Relaxed structures: I4mm BaSrTi2O6(100) [perovskite (110)] on Fm-3m SrF2(110)

1 cell of BaSrTi2O6(100) on 2 of SrF2(110), with [010] along [001]; the film is strained by +3.5% and +3.0% in the plane and −0.9% along its normal. The learned potential PET-MAD placed the film on the substrate, for up to three pairs of terminations. DFT then relaxed up to 6 Å on each side of the interface, with the rest of the substrate held and the rest of the film rigid, and the same atoms of each slab alone.

The interface (7 Ba, 36 F, 42 O, 25 Sr and 14 Ti atoms), relaxed in r2SCAN+rVV10:
124
Lattice="0 5.7739 0 -8.1655 0 0 0 0 50.4" pbc="T T F"
F -6.123 1.354 6.68
F -2.04 1.354 6.68
F -6.123 4.419 6.673
F -2.04 4.419 6.673
Sr -4.083 0 6.808
Sr 0 0 6.808
Sr -6.125 2.887 8.632
Sr -2.042 2.887 8.632
F -8.165 1.447 8.72
F -4.082 1.447 8.72
F -4.082 4.326 8.718
F 0.001 4.326 8.718
F -6.124 1.446 10.722
F -2.041 1.446 10.722
F -6.123 4.326 10.721
F -2.041 4.326 10.721
Sr -4.083 0 10.756
Sr -0.001 0 10.756
F -4.083 1.444 12.778
F 0 1.444 12.778
Sr -6.124 2.887 12.778
Sr -2.041 2.887 12.778
F -4.083 4.33 12.778
F 0 4.33 12.778
Sr -4.083 0 14.819
Sr 0 0 14.819
F -6.124 1.444 14.819
F -2.041 1.444 14.819
F -6.124 4.33 14.819
F -2.041 4.33 14.819
F -4.083 1.444 16.86
F 0 1.444 16.86
Sr -6.124 2.887 16.86
Sr -2.041 2.887 16.86
F -4.083 4.33 16.86
F 0 4.33 16.86
Sr -4.085 0.005 18.88
F -6.135 1.449 18.911
F -2.03 1.444 18.907
F -6.112 4.327 18.91
F -2.055 4.33 18.912
Sr -8.164 5.769 18.876
F -4.093 1.42 20.884
F -8.154 1.494 20.913
F -8.152 4.347 20.887
F -4.1 4.288 20.937
Sr -6.123 2.887 21.004
Sr -2.048 2.885 20.989
Sr -0.038 0.121 22.846
Sr -4.074 5.655 22.883
F -2.205 1.438 23.001
F -1.885 4.326 23.023
F -5.871 1.519 23.09
F -6.348 4.305 23.15
O -8.083 1.359 24.884
O -4.094 4.457 25.007
Sr -6.045 2.924 25.378
Ba -1.89 2.963 25.63
O -2.082 0.177 26.223
O -5.954 0.363 26.17
Ti -7.816 0.291 26.295
Ti -3.899 5.699 26.293
O -7.96 4.25 26.922
O -4.003 1.885 27.223
O -8.106 1.436 27.676
O -3.951 4.667 27.742
Ti -3.796 2.949 28.718
Ti -7.907 2.987 28.826
O -1.953 3.104 28.753
Sr -1.886 0.096 28.852
Ba -5.928 0.168 28.901
O -6.111 3.095 28.878
O -3.958 1.63 30.094
O -8.1 4.66 30.085
O -8.039 1.776 30.252
O -3.984 4.519 30.298
Ti -7.927 0.076 31.57
Ti -3.839 0.074 31.57
O -6.079 0.238 31.567
O -1.992 0.222 31.564
Sr -5.902 2.994 31.573
Ba -1.861 3.031 31.57
O -8.082 4.587 32.941
O -3.982 4.572 32.928
O -8.065 1.685 32.964
O -4.001 1.7 32.951
Ba -5.944 0.144 34.333
Sr -1.82 0.107 34.336
Ti -7.922 2.961 34.333
Ti -3.844 2.963 34.333
O -6.074 3.109 34.327
O -1.996 3.125 34.33
O -8.065 1.685 35.691
O -3.999 1.7 35.704
O -8.084 4.587 35.715
O -3.982 4.572 35.727
Ti -7.927 0.076 37.097
Ti -3.839 0.074 37.096
O -6.079 0.238 37.093
O -1.992 0.222 37.091
Sr -5.902 2.994 37.099
Ba -1.861 3.031 37.096
O -8.065 1.685 38.49
O -4.001 1.7 38.478
O -8.082 4.587 38.468
O -3.982 4.572 38.454
Ba -5.942 0.126 39.828
Sr -1.785 0.151 39.834
Ti -7.917 2.956 39.882
Ti -3.83 3.045 39.856
O -6.062 3.05 39.858
O -2.011 3.148 39.872
O -8.069 4.618 41.043
O -3.873 1.474 41.063
O -8.094 1.816 41.336
O -4.059 4.271 41.465
O -6.102 0.254 42.544
Ti -3.837 0.365 42.504
O -1.928 0.101 42.575
Sr -5.944 2.896 42.578
Ti -7.929 5.584 42.559
Ba -1.908 3.035 42.76
O -4.008 1.614 43.709
O -7.899 4.236 43.669

The strained slab of I4mm BaSrTi2O6(100) [perovskite (110)] alone (7 Ba, 42 O, 7 Sr and 14 Ti atoms), relaxed in r2SCAN+rVV10:
70
Lattice="0 5.7739 0 -8.1655 0 0 0 0 32" pbc="T T F"
O -7.935 1.734 6.648
O -4.047 4.347 6.684
Ba -1.876 3.037 7.579
O -6.023 0.155 7.796
O -1.982 0.198 7.773
Ti -7.926 0.442 7.811
Sr -5.989 3.117 7.775
Ti -3.899 5.662 7.812
O -4.035 1.875 8.926
O -8.052 4.289 8.916
O -8.069 1.485 9.29
O -3.91 4.667 9.318
Ti -3.819 2.967 10.442
O -1.977 3.056 10.439
Sr -1.838 0.128 10.474
Ba -5.948 0.194 10.514
Ti -7.923 3.08 10.486
O -6.078 3.108 10.48
O -3.984 1.643 11.785
O -8.095 4.61 11.786
O -8.046 1.728 11.897
O -3.986 4.523 11.928
Ti -7.925 0.087 13.228
Ti -3.838 0.084 13.228
O -6.078 0.249 13.225
O -1.99 0.232 13.222
Sr -5.901 3.005 13.231
Ba -1.86 3.041 13.228
O -8.063 1.696 14.622
O -4 1.71 14.609
O -8.08 4.598 14.599
O -3.981 4.582 14.586
Sr -1.819 0.118 15.994
Ba -5.943 0.154 15.991
Ti -7.92 2.971 15.991
Ti -3.843 2.974 15.992
O -6.073 3.119 15.986
O -1.995 3.136 15.988
O -8.063 1.696 17.349
O -3.998 1.711 17.362
O -8.082 4.597 17.373
O -3.98 4.583 17.385
O -1.99 0.232 18.749
Ti -7.925 0.087 18.755
Ti -3.838 0.084 18.755
O -6.078 0.249 18.752
Sr -5.901 3.005 18.757
Ba -1.86 3.041 18.754
O -8.063 1.696 20.148
O -4 1.71 20.136
O -8.08 4.598 20.126
O -3.981 4.582 20.113
Ba -5.941 0.137 21.486
Sr -1.784 0.162 21.492
Ti -7.915 2.967 21.54
O -6.061 3.061 21.517
Ti -3.829 3.056 21.514
O -2.01 3.159 21.53
O -3.871 1.485 22.721
O -8.068 4.629 22.702
O -8.093 1.827 22.994
O -4.058 4.281 23.123
O -1.926 0.111 24.233
O -6.101 0.264 24.202
Ti -3.835 0.376 24.162
Sr -5.943 2.907 24.237
Ti -7.928 5.594 24.217
Ba -1.907 3.046 24.418
O -7.898 4.246 25.327
O -4.007 1.625 25.367
